Relaxed structures from a DFT study of CHC(C)O adsorbed on Ru(10-15)

They can include metastable forms and reference structures, such as a clean host or a free molecule. Learned potentials proposed many of the starting structures, and made any amorphous part.

A slab (C3HORu80), relaxed in rev-vdW-DF2 with the first 40 atoms held:
85
Lattice="12.5651 0 0 -1.1695 10.7792 0 0 0 22.5" pbc="T T F"
Ru 6.883 0.747 6
Ru 6.591 3.442 6
Ru 6.299 6.136 6
Ru 6.006 8.831 6
Ru 0.308 0.034 6.134
Ru 0.016 2.728 6.134
Ru -0.276 5.423 6.134
Ru -0.569 8.118 6.134
Ru 4.544 1.856 6.804
Ru 4.252 4.551 6.804
Ru 3.96 7.246 6.804
Ru 3.667 9.941 6.804
Ru 10.535 1.143 6.937
Ru 10.242 3.838 6.937
Ru 9.95 6.533 6.937
Ru 9.657 9.227 6.937
Ru 2.498 0.271 7.607
Ru 2.205 2.966 7.607
Ru 1.913 5.661 7.607
Ru 1.621 8.355 7.607
Ru 8.196 2.252 7.741
Ru 7.903 4.947 7.741
Ru 7.611 7.642 7.741
Ru 7.318 10.337 7.741
Ru 0.159 1.381 8.411
Ru -0.134 4.075 8.411
Ru -0.426 6.77 8.411
Ru -0.718 9.465 8.411
Ru 6.149 0.667 8.544
Ru 5.857 3.362 8.544
Ru 5.564 6.057 8.544
Ru 5.272 8.752 8.544
Ru 10.385 2.49 9.214
Ru 10.092 5.185 9.214
Ru 9.8 7.88 9.214
Ru 9.508 10.574 9.214
Ru 3.81 1.777 9.348
Ru 3.518 4.471 9.348
Ru 3.225 7.166 9.348
Ru 2.933 9.861 9.348
Ru 8.347 0.912 10.003
Ru 8.058 3.598 10.007
Ru 7.763 6.294 10.003
Ru 7.465 8.988 10.016
Ru 1.772 0.192 10.117
Ru 1.477 2.886 10.115
Ru 1.188 5.581 10.117
Ru 0.87 8.274 10.104
Ru 6.002 2.011 10.798
Ru 5.71 4.715 10.796
Ru 5.409 7.404 10.812
Ru 5.116 10.099 10.814
Ru 11.97 1.302 10.934
Ru 11.675 3.993 10.937
Ru 11.392 6.689 10.934
Ru 11.098 9.381 10.934
Ru 3.938 0.437 11.642
Ru 3.355 5.807 11.641
Ru 3.085 8.515 11.635
Ru 9.636 2.41 11.736
Ru 3.631 3.119 11.654
Ru 9.332 5.095 11.74
Ru 8.733 10.496 11.744
Ru 9.014 7.795 11.764
Ru 1.576 1.531 12.328
Ru 1.287 4.231 12.328
Ru 0.966 6.854 12.4
Ru 0.657 9.681 12.4
Ru 7.568 0.817 12.477
Ru 7.266 3.517 12.464
Ru 6.983 6.217 12.478
Ru 6.716 8.907 12.465
Ru 11.898 2.655 13.081
Ru 11.587 5.346 13.08
Ru 11.179 8.026 13.086
Ru 10.992 10.738 13.077
Ru 5.329 1.938 13.231
Ru 5.033 4.64 13.229
Ru 4.75 7.222 13.297
C 1.891 8.385 13.312
Ru 4.431 10.135 13.297
C 4.004 8.614 14.601
C 2.511 8.453 14.678
H 4.513 8.667 15.581
O 1.89 8.386 15.729

A slab (C3HORu80), relaxed in rev-vdW-DF2 with the first 40 atoms held:
85
Lattice="12.5651 0 0 -1.1695 10.7792 0 0 0 22.5" pbc="T T F"
Ru 6.883 0.747 6
Ru 6.591 3.442 6
Ru 6.299 6.136 6
Ru 6.006 8.831 6
Ru 0.308 0.034 6.134
Ru 0.016 2.728 6.134
Ru -0.276 5.423 6.134
Ru -0.569 8.118 6.134
Ru 4.544 1.856 6.804
Ru 4.252 4.551 6.804
Ru 3.96 7.246 6.804
Ru 3.667 9.941 6.804
Ru 10.535 1.143 6.937
Ru 10.242 3.838 6.937
Ru 9.95 6.533 6.937
Ru 9.657 9.227 6.937
Ru 2.498 0.271 7.607
Ru 2.205 2.966 7.607
Ru 1.913 5.661 7.607
Ru 1.621 8.355 7.607
Ru 8.196 2.252 7.741
Ru 7.903 4.947 7.741
Ru 7.611 7.642 7.741
Ru 7.318 10.337 7.741
Ru 0.159 1.381 8.411
Ru -0.134 4.075 8.411
Ru -0.426 6.77 8.411
Ru -0.718 9.465 8.411
Ru 6.149 0.667 8.544
Ru 5.857 3.362 8.544
Ru 5.564 6.057 8.544
Ru 5.272 8.752 8.544
Ru 10.385 2.49 9.214
Ru 10.092 5.185 9.214
Ru 9.8 7.88 9.214
Ru 9.508 10.574 9.214
Ru 3.81 1.777 9.348
Ru 3.518 4.471 9.348
Ru 3.225 7.166 9.348
Ru 2.933 9.861 9.348
Ru 8.335 0.904 10.004
Ru 8.041 3.588 10.022
Ru 7.76 6.293 10.021
Ru 7.472 8.986 10.008
Ru 1.775 0.184 10.105
Ru 1.476 2.883 10.121
Ru 1.187 5.574 10.113
Ru 0.887 8.277 10.108
Ru 5.989 2.003 10.767
Ru 5.711 4.709 10.803
Ru 5.412 7.421 10.796
Ru 5.126 10.097 10.798
Ru 11.987 1.304 10.94
Ru 11.698 4.027 10.94
Ru 11.085 9.39 10.948
Ru 11.393 6.685 10.952
Ru 3.938 0.421 11.646
Ru 3.633 3.122 11.635
Ru 3.341 5.827 11.635
Ru 3.056 8.512 11.634
Ru 9.058 7.817 11.717
Ru 8.748 10.487 11.732
Ru 9.636 2.372 11.804
Ru 9.319 5.103 11.8
Ru 1.662 1.492 12.315
Ru 1.309 4.234 12.341
Ru 1.013 6.921 12.322
Ru 0.69 9.624 12.322
Ru 7.533 0.83 12.47
Ru 6.924 6.24 12.517
Ru 6.677 8.932 12.47
Ru 7.209 3.576 12.569
Ru 11.929 2.625 13.105
Ru 11.691 5.399 13.148
Ru 11.336 8.064 13.096
Ru 11.041 10.763 13.09
Ru 5.306 1.952 13.223
Ru 4.935 4.635 13.241
Ru 4.716 7.347 13.229
Ru 4.438 10.034 13.232
C 10.179 3.474 13.385
C 8.214 4.883 13.805
C 9.6 4.601 14.077
H 7.805 5.7 14.461
O 10.425 5.384 14.772

A slab (C3HORu80), relaxed in rev-vdW-DF2 with the first 40 atoms held:
85
Lattice="12.5651 0 0 -1.1695 10.7792 0 0 0 22.5" pbc="T T F"
Ru 6.883 0.747 6
Ru 6.591 3.442 6
Ru 6.299 6.136 6
Ru 6.006 8.831 6
Ru 0.308 0.034 6.134
Ru 0.016 2.728 6.134
Ru -0.276 5.423 6.134
Ru -0.569 8.118 6.134
Ru 4.544 1.856 6.804
Ru 4.252 4.551 6.804
Ru 3.96 7.246 6.804
Ru 3.667 9.941 6.804
Ru 10.535 1.143 6.937
Ru 10.242 3.838 6.937
Ru 9.95 6.533 6.937
Ru 9.657 9.227 6.937
Ru 2.498 0.271 7.607
Ru 2.205 2.966 7.607
Ru 1.913 5.661 7.607
Ru 1.621 8.355 7.607
Ru 8.196 2.252 7.741
Ru 7.903 4.947 7.741
Ru 7.611 7.642 7.741
Ru 7.318 10.337 7.741
Ru 0.159 1.381 8.411
Ru -0.134 4.075 8.411
Ru -0.426 6.77 8.411
Ru -0.718 9.465 8.411
Ru 6.149 0.667 8.544
Ru 5.857 3.362 8.544
Ru 5.564 6.057 8.544
Ru 5.272 8.752 8.544
Ru 10.385 2.49 9.214
Ru 10.092 5.185 9.214
Ru 9.8 7.88 9.214
Ru 9.508 10.574 9.214
Ru 3.81 1.777 9.348
Ru 3.518 4.471 9.348
Ru 3.225 7.166 9.348
Ru 2.933 9.861 9.348
Ru 8.344 0.905 10.011
Ru 8.042 3.6 10.028
Ru 7.748 6.294 9.998
Ru 7.473 8.989 10.019
Ru 1.773 0.191 10.11
Ru 1.478 2.886 10.109
Ru 1.184 5.58 10.105
Ru 0.888 8.275 10.105
Ru 5.979 2.005 10.782
Ru 5.709 4.708 10.804
Ru 5.414 7.421 10.793
Ru 5.118 10.104 10.795
Ru 11.97 1.3 10.94
Ru 11.697 4.002 10.958
Ru 11.415 6.682 10.952
Ru 11.086 9.376 10.955
Ru 3.934 0.435 11.647
Ru 3.646 3.109 11.626
Ru 3.344 5.82 11.636
Ru 3.041 8.527 11.632
Ru 9.657 2.382 11.713
Ru 8.742 10.492 11.741
Ru 9.367 5.056 11.776
Ru 9.062 7.846 11.793
Ru 1.577 1.537 12.318
Ru 1.318 4.231 12.332
Ru 1.04 6.923 12.321
Ru 0.706 9.614 12.322
Ru 7.54 0.814 12.467
Ru 6.645 8.954 12.48
Ru 7.242 3.529 12.58
Ru 6.838 6.225 12.572
Ru 11.951 2.62 13.103
Ru 11.738 5.384 13.122
Ru 11.369 8.077 13.113
Ru 11.025 10.751 13.091
Ru 5.319 1.949 13.236
Ru 4.971 4.636 13.242
C 8.699 6.469 13.206
Ru 4.685 7.355 13.236
Ru 4.422 10.04 13.232
C 8.803 4.082 13.769
C 9.329 5.416 13.99
H 9.359 3.302 14.323
O 10.473 5.62 14.663

A slab (C3HORu80), relaxed in rev-vdW-DF2 with the first 40 atoms held:
85
Lattice="12.5651 0 0 -1.1695 10.7792 0 0 0 22.5" pbc="T T F"
Ru 6.883 0.747 6
Ru 6.591 3.442 6
Ru 6.299 6.136 6
Ru 6.006 8.831 6
Ru 0.308 0.034 6.134
Ru 0.016 2.728 6.134
Ru -0.276 5.423 6.134
Ru -0.569 8.118 6.134
Ru 4.544 1.856 6.804
Ru 4.252 4.551 6.804
Ru 3.96 7.246 6.804
Ru 3.667 9.941 6.804
Ru 10.535 1.143 6.937
Ru 10.242 3.838 6.937
Ru 9.95 6.533 6.937
Ru 9.657 9.227 6.937
Ru 2.498 0.271 7.607
Ru 2.205 2.966 7.607
Ru 1.913 5.661 7.607
Ru 1.621 8.355 7.607
Ru 8.196 2.252 7.741
Ru 7.903 4.947 7.741
Ru 7.611 7.642 7.741
Ru 7.318 10.337 7.741
Ru 0.159 1.381 8.411
Ru -0.134 4.075 8.411
Ru -0.426 6.77 8.411
Ru -0.718 9.465 8.411
Ru 6.149 0.667 8.544
Ru 5.857 3.362 8.544
Ru 5.564 6.057 8.544
Ru 5.272 8.752 8.544
Ru 10.385 2.49 9.214
Ru 10.092 5.185 9.214
Ru 9.8 7.88 9.214
Ru 9.508 10.574 9.214
Ru 3.81 1.777 9.348
Ru 3.518 4.471 9.348
Ru 3.225 7.166 9.348
Ru 2.933 9.861 9.348
Ru 8.346 0.908 10.028
Ru 8.041 3.605 10
Ru 7.764 6.295 10.008
Ru 7.467 9.003 10.011
Ru 1.769 0.198 10.121
Ru 1.474 2.891 10.121
Ru 1.185 5.59 10.109
Ru 0.885 8.275 10.111
Ru 6.002 2.012 10.807
Ru 5.709 4.711 10.797
Ru 5.415 7.397 10.801
Ru 5.122 10.099 10.803
Ru 11.998 1.277 10.935
Ru 11.699 3.988 10.939
Ru 11.376 6.681 10.95
Ru 11.102 9.376 10.943
Ru 3.923 0.426 11.641
Ru 3.636 3.111 11.645
Ru 3.345 5.822 11.629
Ru 3.042 8.509 11.642
Ru 9.327 5.099 11.738
Ru 9.041 7.781 11.713
Ru 9.639 2.462 11.753
Ru 8.76 10.469 11.886
Ru 1.602 1.562 12.343
Ru 1.349 4.275 12.319
Ru 0.965 6.918 12.332
Ru 0.723 9.613 12.329
Ru 7.509 0.797 12.521
Ru 7.238 3.534 12.473
Ru 6.969 6.195 12.472
Ru 6.629 8.852 12.474
Ru 11.911 2.676 13.105
Ru 11.614 5.321 13.087
Ru 11.348 8.046 13.1
Ru 11.03 10.672 13.122
Ru 5.268 1.956 13.24
Ru 5.013 4.631 13.226
Ru 4.712 7.316 13.228
Ru 4.385 9.994 13.238
C 10.396 1.391 13.321
C 9.64 0.367 14.039
C 9.275 9.953 13.996
O 8.398 0.541 14.426
H 8.985 9.04 14.534

A slab (C3HORu80), relaxed in rev-vdW-DF2 with the first 40 atoms held:
85
Lattice="12.5651 0 0 -1.1695 10.7792 0 0 0 22.5" pbc="T T F"
Ru 6.883 0.747 6
Ru 6.591 3.442 6
Ru 6.299 6.136 6
Ru 6.006 8.831 6
Ru 0.308 0.034 6.134
Ru 0.016 2.728 6.134
Ru -0.276 5.423 6.134
Ru -0.569 8.118 6.134
Ru 4.544 1.856 6.804
Ru 4.252 4.551 6.804
Ru 3.96 7.246 6.804
Ru 3.667 9.941 6.804
Ru 10.535 1.143 6.937
Ru 10.242 3.838 6.937
Ru 9.95 6.533 6.937
Ru 9.657 9.227 6.937
Ru 2.498 0.271 7.607
Ru 2.205 2.966 7.607
Ru 1.913 5.661 7.607
Ru 1.621 8.355 7.607
Ru 8.196 2.252 7.741
Ru 7.903 4.947 7.741
Ru 7.611 7.642 7.741
Ru 7.318 10.337 7.741
Ru 0.159 1.381 8.411
Ru -0.134 4.075 8.411
Ru -0.426 6.77 8.411
Ru -0.718 9.465 8.411
Ru 6.149 0.667 8.544
Ru 5.857 3.362 8.544
Ru 5.564 6.057 8.544
Ru 5.272 8.752 8.544
Ru 10.385 2.49 9.214
Ru 10.092 5.185 9.214
Ru 9.8 7.88 9.214
Ru 9.508 10.574 9.214
Ru 3.81 1.777 9.348
Ru 3.518 4.471 9.348
Ru 3.225 7.166 9.348
Ru 2.933 9.861 9.348
Ru 8.34 0.91 10.009
Ru 8.049 3.603 10.006
Ru 7.753 6.288 10.016
Ru 7.441 8.999 9.99
Ru 1.766 0.187 10.113
Ru 1.481 2.888 10.111
Ru 1.185 5.582 10.116
Ru 0.889 8.276 10.118
Ru 5.998 2.015 10.797
Ru 5.694 4.7 10.782
Ru 5.437 7.404 10.808
Ru 5.117 10.101 10.792
Ru 11.971 1.293 10.946
Ru 11.678 3.987 10.931
Ru 11.393 6.701 10.951
Ru 11.122 9.375 10.953
Ru 3.924 0.424 11.647
Ru 3.351 5.799 11.633
Ru 3.05 8.508 11.645
Ru 9.622 2.416 11.737
Ru 3.638 3.128 11.655
Ru 9.339 5.09 11.727
Ru 9.069 7.763 11.716
Ru 8.778 10.569 11.746
Ru 1.591 1.527 12.321
Ru 1.282 4.231 12.322
Ru 0.996 6.918 12.335
Ru 0.716 9.609 12.341
Ru 7.517 0.842 12.475
Ru 7.258 3.527 12.467
Ru 7.016 6.221 12.546
Ru 6.61 8.873 12.641
Ru 11.9 2.66 13.088
Ru 11.603 5.308 13.09
Ru 11.336 8.018 13.142
Ru 11.065 10.766 13.105
Ru 5.307 1.947 13.229
Ru 5.014 4.622 13.232
Ru 4.665 7.311 13.248
C 8.551 9.248 13.16
Ru 4.405 10.042 13.245
C 8.798 8.146 14.043
C 7.5 7.447 14.147
O 9.943 7.902 14.646
H 7.132 7.187 15.15
